Relaxed structures from a DFT study of a vacancy of Te beside a vacancy of Te in the same plane in free-standing monolayer 2H-MoTe2

They can include metastable forms and reference structures, such as a clean host or a free molecule. Learned potentials proposed many of the starting structures, and made any amorphous part.

A slab (Mo36Te70, charge +2), relaxed in r2SCAN+rVV10:
106
Lattice="21.2375 0 0 -10.6187 18.3922 0 0 0 20" pbc="T T F"
Te 1.889 5.184 7.944
Te 0.036 2.07 8.207
Te -1.737 5.137 8.204
Te 3.469 2.065 8.269
Te 17.746 2.077 8.283
Te 15.929 5.14 8.343
Te 5.342 5.152 8.295
Te -0.022 8.11 8.27
Te 3.587 8.188 8.295
Te -8.877 17.357 8.35
Te 8.873 17.364 8.343
Te 7.06 2.058 8.395
Te 10.621 2.056 8.437
Te 14.183 2.07 8.428
Te 8.866 5.122 8.42
Te 12.394 5.124 8.436
Te -3.57 8.163 8.352
Te 7.103 8.193 8.409
Te -5.32 11.239 8.448
Te -1.785 11.205 8.429
Te 1.768 11.222 8.397
Te 5.325 11.254 8.42
Te -7.089 14.302 8.446
Te -3.555 14.299 8.449
Te -0.007 14.297 8.439
Te 3.548 14.307 8.437
Te 7.091 14.309 8.435
Te 10.619 14.313 8.449
Te -5.35 17.381 8.428
Te -1.784 17.375 8.438
Te 1.774 17.377 8.429
Te 5.34 17.386 8.427
Te 10.629 8.186 8.452
Te 14.162 8.177 8.451
Te 8.86 11.25 8.45
Te 12.389 11.244 8.463
Mo 1.667 3.404 9.891
Mo 0.234 5.879 9.89
Mo -1.626 3.158 10
Mo 3.446 6.082 9.979
Mo -0.019 0.068 10.074
Mo 3.42 0.083 10.146
Mo 5.179 3.115 10.094
Mo -3.497 6.085 10.075
Mo -1.762 9.058 10.148
Mo 1.744 9.064 10.096
Mo 7.036 0.032 10.207
Mo 10.618 0.01 10.226
Mo 14.185 0.02 10.211
Mo 17.802 0.103 10.152
Mo 8.818 3.086 10.212
Mo 12.407 3.091 10.227
Mo 16.066 3.113 10.152
Mo 7.054 6.139 10.184
Mo 10.623 6.139 10.24
Mo 14.201 6.112 10.227
Mo -5.281 9.177 10.23
Mo 5.299 9.177 10.184
Mo 8.846 9.2 10.241
Mo -3.546 12.236 10.238
Mo 0.002 12.214 10.208
Mo 3.538 12.232 10.213
Mo 7.085 12.269 10.239
Mo -5.338 15.339 10.237
Mo -1.784 15.323 10.235
Mo 1.775 15.328 10.227
Mo 5.337 15.337 10.226
Mo -8.855 15.37 10.228
Mo 8.85 15.38 10.225
Mo 12.394 9.197 10.256
Mo -7.082 12.265 10.258
Mo 10.618 12.273 10.255
Te 3.238 2.268 11.823
Te 0.038 7.806 11.824
Te 17.939 2.188 11.905
Te 5.148 5.124 11.88
Te 3.468 8.034 11.882
Te 6.951 2.11 11.953
Te 10.606 2.062 12.009
Te 14.258 2.091 11.97
Te -0.05 4.062 11.957
Te 8.807 5.117 12.01
Te 12.413 5.114 12.031
Te 16.061 5.105 11.973
Te -3.477 8.055 11.96
Te 7.048 8.161 12.007
Te 10.614 8.174 12.046
Te 14.186 8.157 12.03
Te -1.751 11.119 11.975
Te 1.76 11.102 11.953
Te -5.296 11.219 12.042
Te 5.292 11.207 12.009
Te 8.842 11.244 12.046
Te -7.095 14.335 12.041
Te -3.552 14.303 12.028
Te 0.001 14.27 12.009
Te 3.547 14.292 12.01
Te 7.092 14.331 12.03
Te 10.614 14.346 12.028
Te -1.804 17.395 12.008
Te 1.79 17.387 12.013
Te 5.397 17.44 11.97
Te -8.924 17.492 11.959
Te -5.408 17.453 11.972
Te 8.909 17.494 11.969
Te 12.388 11.245 12.056

A slab (Mo36Te70, charge +2), relaxed in r2SCAN+rVV10:
106
Lattice="21.2375 0 0 -10.6187 18.3922 0 0 0 20" pbc="T T F"
Te -1.894 5.18 7.942
Te -0.042 2.064 8.204
Te 1.73 5.133 8.204
Te 3.485 2.073 8.282
Te 17.763 2.061 8.268
Te 5.303 5.137 8.342
Te 15.89 5.148 8.295
Te 0.016 8.108 8.267
Te -3.593 8.186 8.295
Te 3.565 8.161 8.349
Te -8.877 17.359 8.342
Te 8.872 17.353 8.349
Te 7.05 2.066 8.427
Te 10.613 2.053 8.437
Te 14.173 2.055 8.395
Te 8.839 5.121 8.435
Te 12.367 5.119 8.421
Te 14.13 8.19 8.409
Te -1.774 11.22 8.395
Te 1.78 11.203 8.429
Te 5.316 11.236 8.448
Te -5.33 11.251 8.421
Te -7.096 14.305 8.435
Te -3.552 14.304 8.437
Te 0.003 14.294 8.44
Te 3.551 14.297 8.449
Te 7.084 14.299 8.447
Te -5.344 17.382 8.427
Te -1.778 17.374 8.429
Te 1.779 17.372 8.44
Te 5.346 17.378 8.429
Te 7.072 8.174 8.45
Te 10.604 8.182 8.452
Te 8.844 11.241 8.463
Te 12.373 11.246 8.452
Te 10.614 14.31 8.45
Mo -1.671 3.4 9.89
Mo -0.241 5.878 9.889
Mo 1.617 3.152 9.998
Mo -3.449 6.077 9.978
Mo 0.015 0.063 10.073
Mo 17.814 0.08 10.145
Mo 16.054 3.111 10.094
Mo 3.491 6.084 10.073
Mo -1.748 9.063 10.094
Mo 1.757 9.054 10.145
Mo 7.048 0.017 10.211
Mo 10.615 0.007 10.227
Mo 14.197 0.03 10.208
Mo 3.43 0.1 10.151
Mo 5.167 3.108 10.151
Mo 8.826 3.089 10.226
Mo 12.415 3.083 10.213
Mo 7.033 6.108 10.225
Mo 10.609 6.135 10.241
Mo 14.178 6.136 10.184
Mo 5.275 9.173 10.229
Mo 12.386 9.196 10.241
Mo 15.932 9.174 10.184
Mo -3.542 12.228 10.213
Mo -0.008 12.211 10.208
Mo 3.541 12.234 10.237
Mo 14.149 12.266 10.24
Mo -5.342 15.333 10.226
Mo -1.779 15.325 10.227
Mo 1.78 15.32 10.235
Mo 5.333 15.337 10.237
Mo -8.854 15.376 10.225
Mo 8.85 15.366 10.229
Mo 8.838 9.195 10.256
Mo 7.077 12.261 10.258
Mo 10.614 12.269 10.256
Te 17.997 2.265 11.822
Te -0.043 7.803 11.822
Te 3.294 2.184 11.902
Te 16.086 5.121 11.879
Te -3.472 8.03 11.879
Te 6.974 2.088 11.969
Te 10.626 2.06 12.009
Te 14.282 2.108 11.954
Te 0.045 4.061 11.957
Te 5.171 5.102 11.969
Te 8.819 5.11 12.031
Te 12.426 5.114 12.01
Te 3.471 8.052 11.959
Te 7.046 8.154 12.029
Te 10.618 8.17 12.047
Te 14.185 8.158 12.007
Te -1.765 11.099 11.953
Te 1.747 11.116 11.973
Te -5.296 11.203 12.01
Te 5.291 11.215 12.042
Te 12.391 11.24 12.047
Te -7.096 14.328 12.031
Te -3.551 14.289 12.009
Te -0.005 14.267 12.009
Te 3.547 14.299 12.029
Te 7.09 14.331 12.042
Te 10.619 14.342 12.028
Te -5.401 17.437 11.969
Te -1.795 17.384 12.013
Te 1.799 17.392 12.009
Te -8.913 17.491 11.969
Te 5.404 17.45 11.973
Te 8.92 17.488 11.959
Te 8.844 11.241 12.058

A slab (Mo36Te70, charge +2, net moment 2 μB), relaxed in r2SCAN+rVV10:
106
Lattice="21.2375 0 0 -10.6187 18.3922 0 0 0 20" pbc="T T F"
Te -0.037 2.008 7.96
Te -1.824 5.101 7.958
Te 17.764 2.086 8.214
Te 1.72 5.085 8.204
Te 3.521 2.076 8.254
Te 15.951 5.147 8.313
Te 0.014 8.148 8.254
Te -3.565 8.161 8.28
Te -1.758 11.256 8.331
Te -8.877 17.362 8.279
Te -5.294 17.379 8.33
Te 8.889 17.378 8.313
Te 7.08 2.071 8.376
Te 10.637 2.071 8.422
Te 14.201 2.074 8.378
Te 5.262 5.127 8.401
Te 8.828 5.128 8.439
Te 12.388 5.125 8.403
Te 3.527 8.131 8.401
Te 7.058 8.167 8.441
Te 10.602 8.175 8.443
Te 14.141 8.177 8.375
Te -5.318 11.243 8.365
Te 1.79 11.233 8.377
Te 5.311 11.22 8.439
Te 8.837 11.231 8.443
Te 12.373 11.235 8.408
Te -7.085 14.302 8.366
Te -3.528 14.316 8.365
Te 0.028 14.322 8.387
Te 3.568 14.314 8.423
Te 7.089 14.303 8.403
Te 10.608 14.295 8.375
Te -1.745 17.393 8.388
Te 1.807 17.396 8.396
Te 5.353 17.399 8.378
Mo -1.563 3.191 9.792
Mo 1.527 2.976 9.896
Mo -0.205 5.971 9.895
Mo 0.032 0.204 9.976
Mo -3.348 6.062 9.976
Mo 3.493 0.039 10.055
Mo 17.806 0.102 10.089
Mo 5.249 3.066 10.14
Mo 16.066 3.114 10.089
Mo -1.763 9.143 10.056
Mo 1.735 9.15 10.14
Mo 15.938 9.175 10.142
Mo -3.531 12.253 10.149
Mo -5.316 15.347 10.149
Mo 12.371 15.353 10.141
Mo 7.064 0.021 10.159
Mo 10.65 0.01 10.197
Mo 14.215 0.038 10.182
Mo 8.83 3.073 10.211
Mo 12.443 3.093 10.199
Mo 3.397 6.053 10.157
Mo 7.024 6.125 10.232
Mo 10.628 6.127 10.23
Mo 14.193 6.145 10.169
Mo 5.273 9.159 10.232
Mo 8.827 9.188 10.246
Mo 12.403 9.197 10.213
Mo 0.007 12.246 10.16
Mo 3.533 12.248 10.211
Mo -7.08 12.265 10.179
Mo 7.076 12.279 10.23
Mo 10.623 12.281 10.213
Mo -1.762 15.336 10.171
Mo 1.79 15.355 10.197
Mo 5.357 15.366 10.199
Mo 8.874 15.356 10.169
Te 3.299 2.086 11.809
Te 18.097 2.278 11.77
Te 1.31 4.848 11.814
Te -0.088 7.95 11.81
Te 14.309 2.108 11.942
Te 16.134 5.131 11.869
Te -3.454 8.05 11.855
Te -1.766 11.16 11.911
Te -3.547 14.305 11.948
Te -5.38 17.421 11.911
Te -8.918 17.513 11.855
Te 5.436 17.475 11.941
Te 8.967 17.543 11.869
Te 7.008 2.051 11.97
Te 10.648 2.062 11.987
Te 5.177 5.07 11.976
Te 8.825 5.105 12.017
Te 12.452 5.118 12.005
Te 3.435 8.086 11.976
Te 7.038 8.156 12.042
Te 10.631 8.175 12.025
Te 14.208 8.167 11.985
Te -5.284 11.218 11.952
Te 1.737 11.181 11.97
Te 5.29 11.228 12.018
Te 8.851 11.257 12.025
Te 12.406 11.254 12.002
Te -7.09 14.345 11.951
Te 0.005 14.295 11.966
Te 3.566 14.329 11.988
Te 7.115 14.362 12.005
Te 10.633 14.359 11.985
Te -1.78 17.387 11.965
Te 1.824 17.406 11.991

A slab (Mo36Te70, charge +2), relaxed in r2SCAN+rVV10:
106
Lattice="21.2375 0 0 -10.6187 18.3922 0 0 0 20" pbc="T T F"
Te 0.006 2.051 7.946
Te 1.808 5.033 8.14
Te 3.538 2.048 8.201
Te -5.307 11.389 8.239
Te -8.882 17.366 8.222
Te 7.065 2.045 8.31
Te 14.113 1.986 8.315
Te 17.802 2.157 8.34
Te 15.766 4.947 8.306
Te 12.252 5.017 8.267
Te 5.31 5.109 8.316
Te 3.561 8.129 8.318
Te 7.099 8.164 8.345
Te -3.497 8.355 8.283
Te 1.796 11.201 8.327
Te 12.419 11.196 8.348
Te -1.745 11.321 8.277
Te -7.098 14.324 8.309
Te -3.52 14.346 8.319
Te 0.04 14.307 8.328
Te 3.582 14.285 8.325
Te 7.105 14.289 8.326
Te 10.622 14.277 8.299
Te 1.793 17.345 8.338
Te -5.305 17.378 8.273
Te -1.762 17.373 8.31
Te 5.359 17.378 8.317
Te 8.901 17.376 8.261
Te 10.591 2.006 8.355
Te 8.82 5.1 8.36
Te -0.023 8.052 8.365
Te 10.657 8.144 8.367
Te 5.332 11.21 8.351
Te 8.873 11.212 8.357
Te 14.299 8.075 8.456
Mo 0.049 0.202 9.944
Mo 1.61 2.952 9.896
Mo 3.486 0.035 10.009
Mo -1.347 3.033 9.97
Mo 0.105 5.777 10.002
Mo 7.063 0.002 10.098
Mo 17.802 0.042 10.058
Mo 15.866 2.945 10.143
Mo 8.811 3.044 10.138
Mo 5.251 3.061 10.08
Te -2.42 5.401 10.074
Mo 3.474 6.05 10.087
Mo 7.051 6.128 10.143
Mo 16.365 6.888 10.134
Mo 1.807 9.128 10.102
Mo 5.316 9.148 10.14
Mo -1.733 9.333 10.102
Mo -5.194 9.526 10.133
Mo 0.015 12.249 10.114
Mo 3.557 12.244 10.129
Mo -7.061 12.283 10.124
Mo -3.536 12.293 10.116
Mo 7.105 12.253 10.139
Mo 10.655 12.256 10.133
Mo -1.746 15.346 10.114
Mo 1.818 15.304 10.125
Mo 5.35 15.331 10.118
Mo 8.895 15.34 10.095
Mo -5.325 15.358 10.093
Mo 12.356 15.361 10.078
Mo -0.002 18.354 10.132
Mo 3.573 18.381 10.128
Mo 12.366 3.039 10.152
Mo 13.922 5.85 10.16
Mo 10.616 6.092 10.162
Mo 8.874 9.163 10.156
Mo 12.436 9.159 10.154
Te 3.353 2.043 11.811
Te 18.001 2.15 11.788
Te -0.026 7.973 11.772
Te 14.316 8.085 11.843
Te -8.918 17.498 11.81
Te 8.977 17.494 11.813
Te 7.002 2.032 11.903
Te 10.576 1.992 11.931
Te 1.647 4.876 11.89
Te 5.25 5.075 11.902
Te 8.799 5.085 11.94
Te 3.517 8.089 11.911
Te 1.781 11.18 11.902
Te 5.323 11.215 11.925
Te 8.876 11.234 11.932
Te 12.426 11.224 11.93
Te -1.741 11.308 11.944
Te 0.03 14.303 11.908
Te 3.588 14.292 11.924
Te 7.127 14.329 11.913
Te 10.636 14.327 11.912
Te -7.111 14.372 11.889
Te -3.538 14.362 11.896
Te 1.798 17.34 11.921
Te -5.38 17.417 11.86
Te -1.795 17.371 11.92
Te 5.418 17.406 11.883
Te 14.132 1.967 11.968
Te 15.815 4.944 11.98
Te 7.08 8.158 11.953
Te 10.658 8.152 11.952
Te -3.468 8.353 11.952
Te -5.301 11.407 12.013
Te 12.255 5.008 12.054

A slab (Mo36Te70, charge +2, net moment 2 μB), relaxed in r2SCAN+rVV10:
106
Lattice="21.2375 0 0 -10.6187 18.3922 0 0 0 20" pbc="T T F"
Te -1.789 5.192 7.972
Te 1.791 5.193 7.969
Te -0.001 8.157 8.217
Te 0 2.112 8.293
Te 3.45 2.067 8.314
Te 17.785 2.068 8.315
Te 5.315 5.131 8.298
Te 15.92 5.13 8.296
Te -3.577 8.169 8.298
Te 3.575 8.168 8.298
Te -8.85 17.359 8.336
Te 8.847 17.36 8.341
Te 10.618 2.05 8.416
Te 7.055 2.054 8.393
Te 14.183 2.053 8.395
Te 8.851 5.114 8.409
Te 12.385 5.114 8.41
Te 7.089 8.181 8.403
Te 10.617 8.178 8.423
Te 14.146 8.181 8.401
Te -5.324 11.245 8.408
Te -1.781 11.228 8.39
Te 1.778 11.227 8.393
Te 5.32 11.244 8.41
Te 8.853 11.244 8.44
Te 12.381 11.244 8.44
Te -7.093 14.309 8.44
Te -3.553 14.306 8.433
Te -0.001 14.302 8.42
Te 3.55 14.305 8.434
Te 7.089 14.307 8.441
Te 10.617 14.315 8.433
Te -5.341 17.382 8.413
Te -1.78 17.375 8.43
Te 1.779 17.375 8.431
Te 5.338 17.381 8.415
Mo 0.003 5.897 9.809
Mo -1.662 3.439 9.96
Mo 1.66 3.444 9.959
Mo -3.43 6.054 9.982
Mo 3.425 6.054 9.983
Mo 5.19 3.105 10.109
Mo 16.048 3.107 10.11
Mo -1.75 9.073 10.089
Mo 1.748 9.069 10.09
Mo 10.621 18.382 10.084
Mo 3.451 0.049 10.166
Mo 7.036 0.024 10.202
Mo 10.618 0.015 10.218
Mo 14.2 0.022 10.204
Mo 17.781 0.05 10.168
Mo 8.825 3.076 10.201
Mo 12.411 3.075 10.202
Mo 7.035 6.125 10.177
Mo 10.618 6.137 10.216
Mo 14.203 6.125 10.176
Mo -5.294 9.174 10.177
Mo 5.29 9.172 10.179
Mo 8.848 9.19 10.225
Mo 12.387 9.189 10.224
Mo -3.549 12.23 10.207
Mo -0.003 12.223 10.19
Mo 3.546 12.231 10.209
Mo 7.076 12.253 10.233
Mo 10.617 12.276 10.239
Mo 14.159 12.255 10.231
Mo -5.333 15.347 10.223
Mo -1.774 15.319 10.221
Mo 1.772 15.319 10.222
Mo 5.329 15.345 10.225
Mo -8.87 15.376 10.223
Mo 8.866 15.372 10.223
Te 3.258 2.238 11.845
Te 17.979 2.237 11.847
Te -0.002 7.809 11.777
Te 5.14 5.115 11.892
Te 16.097 5.115 11.895
Te -3.466 8.026 11.876
Te 3.461 8.024 11.88
Te -1.758 11.11 11.943
Te 1.754 11.108 11.942
Te 6.969 2.101 11.952
Te 10.618 2.065 12
Te 14.268 2.101 11.953
Te -0.001 4.104 11.965
Te 8.809 5.114 11.992
Te 12.428 5.114 11.991
Te 7.045 8.153 11.993
Te 10.618 8.165 12.027
Te 14.191 8.153 11.992
Te -5.292 11.199 12.009
Te 5.289 11.198 12.01
Te 8.844 11.233 12.031
Te 12.391 11.233 12.03
Te -7.094 14.322 12.016
Te -3.548 14.29 12.006
Te -0.002 14.266 12.005
Te 3.545 14.289 12.009
Te 7.091 14.32 12.018
Te 10.618 14.333 12.028
Te -5.379 17.434 11.987
Te -1.796 17.389 11.999
Te 1.793 17.388 12
Te 5.376 17.432 11.989
Te -8.901 17.468 11.991
Te 8.9 17.466 11.987

A slab (Mo36Te70), relaxed in r2SCAN+rVV10:
106
Lattice="21.2375 0 0 -10.6187 18.3922 0 0 0 20" pbc="T T F"
Te -0.037 2.002 7.971
Te -1.825 5.098 7.972
Te 17.767 2.083 8.224
Te 1.726 5.084 8.196
Te 0.013 8.147 8.25
Te 3.522 2.069 8.25
Te 15.945 5.141 8.304
Te -3.57 8.158 8.271
Te -1.76 11.252 8.329
Te -8.879 17.353 8.271
Te -5.295 17.373 8.329
Te 8.885 17.369 8.304
Te 7.079 2.065 8.376
Te 10.634 2.065 8.413
Te 14.198 2.069 8.377
Te 5.262 5.125 8.401
Te 8.827 5.12 8.435
Te 12.384 5.119 8.407
Te 3.53 8.126 8.4
Te 7.06 8.163 8.439
Te 10.597 8.17 8.434
Te 14.135 8.173 8.375
Te -5.32 11.237 8.361
Te 1.788 11.229 8.376
Te 5.308 11.216 8.435
Te 8.834 11.223 8.434
Te 12.371 11.23 8.405
Te -7.087 14.297 8.361
Te -3.53 14.311 8.361
Te 0.025 14.317 8.381
Te 3.565 14.309 8.413
Te 7.085 14.296 8.406
Te 10.606 14.286 8.375
Te -1.747 17.387 8.381
Te 1.803 17.39 8.4
Te 5.351 17.393 8.378
Mo -1.561 3.186 9.803
Mo 1.535 2.982 9.889
Mo -0.189 5.97 9.888
Mo 3.486 0.031 10.048
Mo 0.027 0.182 9.968
Mo -3.369 6.064 9.968
Mo -1.77 9.135 10.048
Mo 17.808 0.092 10.085
Mo 5.245 3.063 10.133
Mo 16.063 3.115 10.085
Mo 3.388 6.043 10.149
Mo 1.735 9.141 10.133
Mo 15.94 9.167 10.133
Mo -3.534 12.247 10.14
Mo -5.319 15.339 10.141
Mo 12.369 15.353 10.133
Mo 7.066 0.012 10.152
Mo 10.64 0.012 10.189
Mo 14.218 0.035 10.176
Mo 8.836 3.065 10.203
Mo 12.434 3.081 10.193
Mo 7.028 6.12 10.224
Mo 10.619 6.128 10.223
Mo 14.199 6.138 10.161
Mo 5.275 9.158 10.224
Mo 8.831 9.186 10.238
Mo 12.392 9.19 10.204
Mo 0.004 12.245 10.151
Mo -7.079 12.262 10.171
Mo 3.533 12.251 10.203
Mo 7.077 12.264 10.223
Mo 10.615 12.268 10.204
Mo -1.764 15.331 10.163
Mo 1.79 15.34 10.189
Mo 5.346 15.359 10.193
Mo 8.875 15.359 10.161
Te 3.302 2.079 11.8
Te 18.088 2.269 11.767
Te 1.317 4.848 11.811
Te -3.457 8.047 11.847
Te -0.088 7.951 11.799
Te -8.918 17.506 11.847
Te 14.304 2.103 11.932
Te 16.125 5.128 11.865
Te -5.285 11.21 11.939
Te -1.768 11.156 11.897
Te -7.093 14.341 11.939
Te -3.549 14.3 11.935
Te -5.382 17.414 11.898
Te 5.433 17.467 11.932
Te 8.964 17.532 11.864
Te 7.008 2.045 11.954
Te 10.644 2.054 11.982
Te 5.177 5.067 11.962
Te 8.824 5.097 12.006
Te 12.447 5.114 11.987
Te 3.437 8.082 11.961
Te 7.04 8.152 12.029
Te 10.627 8.17 12.017
Te 14.203 8.164 11.968
Te 1.735 11.178 11.953
Te 5.287 11.224 12.006
Te 8.849 11.249 12.017
Te 12.404 11.249 11.988
Te 0.001 14.291 11.955
Te 3.562 14.322 11.981
Te 10.632 14.35 11.968
Te 7.113 14.353 11.987
Te -1.782 17.379 11.955
Te 1.818 17.399 11.972

A slab (Mo36Te70, net moment 2 μB), relaxed in r2SCAN+rVV10:
106
Lattice="21.2375 0 0 -10.6187 18.3922 0 0 0 20" pbc="T T F"
Te -1.789 5.191 7.992
Te 1.821 5.204 7.972
Te -0.001 2.108 8.307
Te 3.449 2.079 8.332
Te 17.77 2.065 8.326
Te 5.349 5.116 8.284
Te 15.905 5.118 8.284
Te -3.563 8.18 8.308
Te 0.001 8.162 8.257
Te 3.563 8.205 8.293
Te -8.828 17.357 8.309
Te 8.813 17.354 8.321
Te 7.06 2.049 8.4
Te 10.618 2.047 8.429
Te 14.178 2.049 8.409
Te 8.861 5.111 8.416
Te 12.389 5.111 8.419
Te 7.094 8.181 8.399
Te 10.623 8.177 8.431
Te 14.152 8.178 8.409
Te -5.315 11.25 8.42
Te -1.775 11.239 8.396
Te 8.852 11.246 8.441
Te 12.391 11.244 8.443
Te 1.766 11.25 8.384
Te 5.313 11.254 8.413
Te -7.084 14.309 8.445
Te -3.549 14.313 8.44
Te -0.007 14.312 8.436
Te 3.538 14.313 8.437
Te 7.074 14.303 8.43
Te 10.62 14.314 8.432
Te -5.337 17.389 8.43
Te -1.779 17.377 8.44
Te 1.769 17.376 8.436
Te 5.317 17.378 8.413
Mo 0.027 5.849 9.822
Mo -1.679 3.426 9.975
Mo 1.648 3.459 9.958
Mo -3.471 6.029 9.969
Mo 3.483 6.062 9.957
Mo 10.627 18.339 10.046
Mo 5.212 3.101 10.118
Mo 16.037 3.113 10.119
Mo -1.763 9.111 10.104
Mo 1.757 9.135 10.099
Mo 7.05 0.027 10.212
Mo 10.618 0.012 10.228
Mo 14.185 0.012 10.21
Mo 17.743 0.043 10.167
Mo 3.449 0.053 10.169
Mo 8.827 3.075 10.208
Mo 12.407 3.076 10.21
Mo 7.045 6.125 10.172
Mo 10.624 6.134 10.221
Mo 14.21 6.117 10.179
Mo -5.293 9.174 10.179
Mo 5.3 9.179 10.168
Mo 8.848 9.191 10.222
Mo 12.393 9.189 10.227
Mo -3.538 12.244 10.215
Mo 0.001 12.236 10.198
Mo 3.531 12.242 10.208
Mo -7.076 12.258 10.235
Mo 7.073 12.263 10.228
Mo 10.622 12.271 10.234
Mo -5.324 15.346 10.23
Mo -1.779 15.328 10.233
Mo 1.768 15.33 10.23
Mo 5.321 15.345 10.223
Mo -8.863 15.389 10.209
Mo 8.845 15.365 10.202
Te 0.011 7.827 11.75
Te 3.257 2.245 11.836
Te 17.961 2.212 11.85
Te 5.147 5.115 11.896
Te 16.098 5.105 11.92
Te -3.464 8.012 11.868
Te 3.468 8.032 11.858
Te 6.976 2.099 11.963
Te 10.617 2.067 12.005
Te 14.263 2.095 11.954
Te -0.032 4.134 11.972
Te 8.809 5.118 11.992
Te 12.435 5.115 11.995
Te 14.198 8.149 11.99
Te 7.043 8.153 11.984
Te 10.619 8.168 12.023
Te -1.755 11.128 11.956
Te 1.753 11.138 11.96
Te -5.287 11.2 12.007
Te 5.286 11.2 11.997
Te 8.843 11.238 12.021
Te 12.393 11.236 12.028
Te -7.102 14.333 12.012
Te -3.551 14.295 12.018
Te -0.004 14.275 12.011
Te 3.544 14.293 12.009
Te 7.09 14.325 12.012
Te 10.614 14.347 12.002
Te -5.38 17.439 11.984
Te -1.795 17.392 12.012
Te 1.787 17.39 12.013
Te 5.36 17.423 11.993
Te -8.91 17.486 11.988
Te 8.895 17.465 11.96

A slab (Mo36Te70, net moment 4 μB), relaxed in r2SCAN+rVV10:
106
Lattice="21.2375 0 0 -10.6187 18.3922 0 0 0 20" pbc="T T F"
Te -1.802 5.186 7.986
Te 1.822 5.178 8.003
Te -0.017 2.073 8.293
Te 3.465 2.073 8.326
Te 17.768 2.07 8.325
Te 5.362 5.094 8.264
Te 15.886 5.102 8.271
Te 0.004 8.148 8.265
Te -3.559 8.196 8.29
Te 3.563 8.215 8.272
Te -8.807 17.347 8.287
Te 8.804 17.345 8.29
Te 7.068 2.04 8.395
Te 10.62 2.04 8.421
Te 14.171 2.041 8.395
Te 8.862 5.104 8.404
Te 12.381 5.106 8.407
Te 7.089 8.178 8.393
Te 10.619 8.173 8.418
Te 14.149 8.177 8.394
Te -1.77 11.241 8.386
Te 1.769 11.243 8.389
Te 8.85 11.244 8.428
Te 12.388 11.243 8.43
Te -5.314 11.25 8.408
Te 5.315 11.254 8.407
Te -7.078 14.304 8.428
Te -3.542 14.309 8.432
Te 0 14.309 8.429
Te 3.542 14.311 8.431
Te 7.077 14.304 8.428
Te 10.618 14.312 8.416
Te -5.322 17.384 8.414
Te -1.771 17.37 8.432
Te 1.772 17.37 8.432
Te 5.321 17.382 8.413
Mo 0.005 5.825 9.831
Mo -3.495 6.05 9.95
Mo 3.522 6.092 9.94
Mo -1.662 3.429 9.967
Mo 1.614 3.401 9.959
Mo 10.618 18.302 10.017
Mo 5.227 3.094 10.116
Mo 16.015 3.095 10.115
Mo -1.752 9.12 10.102
Mo 1.76 9.117 10.102
Mo 3.469 0.04 10.158
Mo 7.059 0.017 10.205
Mo 10.619 0.007 10.224
Mo 14.181 0.016 10.205
Mo 17.764 0.04 10.16
Mo 8.832 3.07 10.2
Mo 12.407 3.07 10.201
Mo 7.046 6.115 10.159
Mo 10.62 6.131 10.21
Mo 14.198 6.117 10.164
Mo -5.295 9.174 10.163
Mo 5.289 9.177 10.161
Mo 8.848 9.191 10.211
Mo 12.39 9.188 10.212
Mo -3.536 12.239 10.205
Mo -0.002 12.237 10.195
Mo 3.538 12.244 10.204
Mo -7.076 12.258 10.221
Mo 7.077 12.258 10.221
Mo 10.618 12.272 10.22
Mo -5.321 15.344 10.217
Mo -1.772 15.325 10.227
Mo 1.773 15.324 10.227
Mo 5.32 15.344 10.217
Mo -8.861 15.379 10.19
Mo 8.859 15.377 10.191
Te 3.27 2.224 11.827
Te 17.957 2.221 11.84
Te 0.002 7.826 11.755
Te 5.158 5.113 11.889
Te 16.086 5.107 11.896
Te -3.467 8.019 11.856
Te 3.469 8.029 11.868
Te 6.987 2.089 11.957
Te 10.619 2.063 12
Te 14.252 2.089 11.957
Te -0.009 4.131 11.977
Te 8.809 5.115 11.983
Te 12.431 5.115 11.984
Te 7.041 8.148 11.968
Te 14.195 8.149 11.975
Te 10.618 8.166 12.011
Te -1.755 11.134 11.955
Te 1.755 11.135 11.951
Te -5.29 11.196 11.993
Te 5.29 11.196 11.992
Te 8.845 11.235 12.014
Te 12.392 11.235 12.013
Te -7.1 14.33 11.998
Te -3.549 14.291 12.006
Te 0 14.273 12.008
Te 3.549 14.291 12.007
Te 7.099 14.328 11.999
Te 10.619 14.346 11.991
Te -5.369 17.43 11.978
Te -1.789 17.385 12.009
Te 1.79 17.385 12.009
Te 5.367 17.428 11.98
Te -8.904 17.476 11.962
Te 8.902 17.474 11.961
